Relaxed crystal structures

MnNiIr (Imm2), relaxed in PBE:
{"group": "Imm2", "cell": {"a": 2.676, "b": 3.597, "c": 7.784}, "sites": [["Mn", "2a", 0, 0, 0], ["Ni", "2a", 0, 0, 0.3346], ["Ir", "2a", 0, 0, 0.6647]]}

MnNiPd (Imm2), relaxed in PBE:
{"group": "Imm2", "cell": {"a": 2.706, "b": 3.604, "c": 8.133}, "sites": [["Mn", "2a", 0, 0, 0], ["Ni", "2a", 0, 0, 0.3473], ["Pd", "2a", 0, 0, 0.674]]}

MnNiPt (Pmma), relaxed in PBE:
{"group": "Pmma", "cell": {"a": 3.845, "b": 3.735, "c": 11.17}, "sites": [["Ni", "2e", 0.25, 0, 0.0715], ["Ni", "2f", 0.25, 0.5, 0.9282], ["Mn", "2e", 0.25, 0, 0.7709], ["Pt", "2f", 0.25, 0.5, 0.234], ["Mn", "2e", 0.25, 0, 0.4089], ["Pt", "2f", 0.25, 0.5, 0.5887]]}
